Relaxed point defects in BaSnF6 (R-3)

Each is one defect in a periodic cell, named by the atoms that it adds and removes. Nearby atoms may have rearranged, and its site needn't be the most stable one. Unless it was free, the lattice is the bulk crystal's, which may come from another functional.

In in place of one Sn atom (Ba8F48InSn7, charge -1), loosely relaxed in r2SCAN:
64
Lattice="7.4079 4.277 4.9213 -7.4079 4.277 4.9213 0 -8.5539 4.9213" pbc="T T T"
Ba 0.001 -0.001 0.091
F 0.397 -1.559 2.366
F -1.549 0.429 2.365
F 1.148 1.117 2.364
Ba 0.009 -4.23 2.459
Ba -3.668 2.107 2.458
Ba 3.654 2.118 2.458
In -0.004 -0.003 3.69
F 0.401 -5.771 4.916
F -1.5 -3.888 4.912
F 1.112 -3.197 4.923
Ba -3.66 -2.123 4.924
Ba 3.663 -2.106 4.919
F -3.324 0.632 4.918
F 4.118 0.647 4.916
F -5.198 2.535 4.915
F 2.212 2.563 4.923
F -2.619 3.243 4.913
F 4.796 3.235 4.917
Ba -0.01 4.226 4.922
F -1.15 -1.124 5.015
F 1.547 -0.43 5.01
F -0.4 1.555 5.011
Sn -0.003 -4.278 6.149
Sn -3.702 2.136 6.147
Sn 3.704 2.139 6.151
Ba 0.001 0 7.285
F -1.116 -5.359 7.377
F 1.495 -4.669 7.387
F -3.305 -3.632 7.369
F 4.076 -3.645 7.378
F -0.405 -2.785 7.384
F -5.196 -1.711 7.38
F 2.187 -1.738 7.408
F -2.6 -1.026 7.411
F 4.796 -1.046 7.368
F -4.787 1.033 7.384
F 2.614 1.042 7.385
F -2.207 1.739 7.382
F 5.196 1.716 7.381
F 0.411 2.763 7.41
F -4.079 3.64 7.378
F 3.289 3.631 7.387
F -1.494 4.677 7.369
F 1.116 5.353 7.379
Sn -3.705 -2.138 8.61
Sn 3.702 -2.139 8.609
Sn 0 4.275 8.609
F -4.809 -3.251 9.81
F -2.214 -2.566 9.842
F 5.218 -2.54 9.809
F 3.328 -0.634 9.841
F -1.117 3.198 9.841
F -0.411 5.788 9.81
F 2.609 -3.232 9.85
F 0.377 -1.519 9.853
F -4.105 -0.645 9.851
F -1.507 0.43 9.853
F 1.123 1.086 9.855
F 1.492 3.875 9.852
Sn -0.003 -0.002 11.069
F -1.129 -1.088 12.286
F 1.5 -0.433 12.286
F -0.381 1.516 12.286

In in place of one Sn atom (Ba8F48InSn7, charge +1, atomic moments summing to 1.8 μB), relaxed in r2SCAN:
64
Lattice="7.4079 4.277 4.9213 -7.4079 4.277 4.9213 0 -8.5539 4.9213" pbc="T T T"
F 0.265 -1.56 2.356
F -1.481 0.548 2.356
F 1.219 1.008 2.361
In -0.001 0 3.703
F 0.349 -5.762 4.913
F -1.459 -3.752 4.919
F 3.994 0.612 4.929
F -5.157 2.588 4.909
F -2.513 3.143 4.933
F 4.811 3.19 4.917
F 1.161 -3.201 4.967
F -1.217 -1.016 5.043
F 1.484 -0.546 5.045
F -3.345 0.6 4.963
F -0.273 1.56 5.046
F 2.19 2.591 4.962
Sn -0.002 -4.275 6.163
Sn -3.701 2.138 6.165
Sn 3.702 2.135 6.166
F -1.166 -5.352 7.357
F 1.453 -4.803 7.406
F 4.046 -3.653 7.394
F -3.338 -3.639 7.384
F -0.355 -2.788 7.413
F -5.177 -1.666 7.386
F 2.191 -1.712 7.43
F -2.563 -1.055 7.436
F 4.811 -1.063 7.385
Ba 0.003 -0.002 7.44
F -4.893 1.136 7.394
F 2.596 1.079 7.413
F -2.244 1.69 7.421
F 5.22 1.682 7.365
F 0.385 2.751 7.431
F -4.059 3.679 7.363
F 3.414 3.659 7.402
F -1.485 4.696 7.384
F 1.138 5.331 7.392
Sn -3.706 -2.139 8.627
Sn 3.702 -2.14 8.627
Sn 0.001 4.275 8.626
F -4.852 -3.221 9.813
F 5.214 -2.571 9.821
F -0.38 5.802 9.818
Ba 0.008 -4.228 9.879
F 2.592 -3.217 9.866
F -2.234 -2.614 9.866
F 0.363 -1.513 9.863
F -4.07 -0.637 9.867
F 3.359 -0.626 9.859
F -1.492 0.438 9.864
F 1.126 1.074 9.868
Ba -3.667 2.111 9.881
Ba 3.659 2.121 9.877
F -1.138 3.221 9.858
F 1.488 3.854 9.866
Sn -0.001 -0.002 11.089
Ba -3.66 -2.122 12.292
Ba 3.666 -2.112 12.291
F -1.128 -1.079 12.305
F 1.492 -0.439 12.309
F -0.369 1.511 12.309
Ba -0.009 4.226 12.289
Ba -0.004 0.001 14.727

In in place of one Sn atom (Ba8F48InSn7, atomic moments summing to 0.9 μB), relaxed in r2SCAN:
64
Lattice="7.4079 4.277 4.9213 -7.4079 4.277 4.9213 0 -8.5539 4.9213" pbc="T T T"
F 0.356 -1.55 2.353
F -1.523 0.462 2.352
F 1.161 1.077 2.357
In -0.007 -0.004 3.69
F 0.398 -5.77 4.913
F -1.492 -3.844 4.913
F 1.11 -3.176 4.932
F -3.307 0.626 4.929
F 4.075 0.631 4.915
F -5.194 2.541 4.911
F 2.195 2.548 4.931
F -2.582 3.213 4.916
F 4.797 3.23 4.913
F -1.165 -1.085 5.027
F 1.517 -0.463 5.023
F -0.36 1.546 5.024
Sn -0.002 -4.278 6.15
Sn -3.703 2.137 6.149
Sn 3.704 2.138 6.151
F -1.114 -5.379 7.368
F 1.487 -4.715 7.386
F -3.305 -3.632 7.368
F 4.084 -3.647 7.38
F -0.4 -2.786 7.387
F -5.2 -1.716 7.38
F 2.185 -1.743 7.407
F -2.602 -1.024 7.41
F 4.795 -1.046 7.367
Ba -0.002 -0.002 7.386
F 2.611 1.046 7.387
F -4.825 1.063 7.382
F -2.213 1.735 7.387
F 5.212 1.729 7.37
F 0.416 2.764 7.407
F -4.1 3.648 7.369
F 3.331 3.645 7.385
F -1.492 4.677 7.368
F 1.114 5.361 7.381
Sn -3.704 -2.139 8.611
Sn 3.703 -2.139 8.609
Sn 0 4.276 8.61
Ba 0.002 -4.266 9.848
F -4.808 -3.254 9.811
F -2.209 -2.562 9.841
F 5.221 -2.535 9.811
F 0.388 -1.511 9.848
F 3.32 -0.632 9.839
F -1.504 0.417 9.848
F 1.111 1.091 9.849
Ba -3.698 2.128 9.847
Ba 3.692 2.136 9.849
F -1.114 3.191 9.839
F -0.415 5.789 9.811
F 2.611 -3.232 9.853
F -4.105 -0.646 9.852
F 1.492 3.876 9.853
Sn -0.002 -0.001 11.068
Ba -3.695 -2.139 12.291
Ba 3.694 -2.128 12.296
F -1.115 -1.091 12.291
F 1.499 -0.418 12.291
F -0.39 1.508 12.291
Ba -0.004 4.264 12.294
Ba 0.001 -0.001 14.757
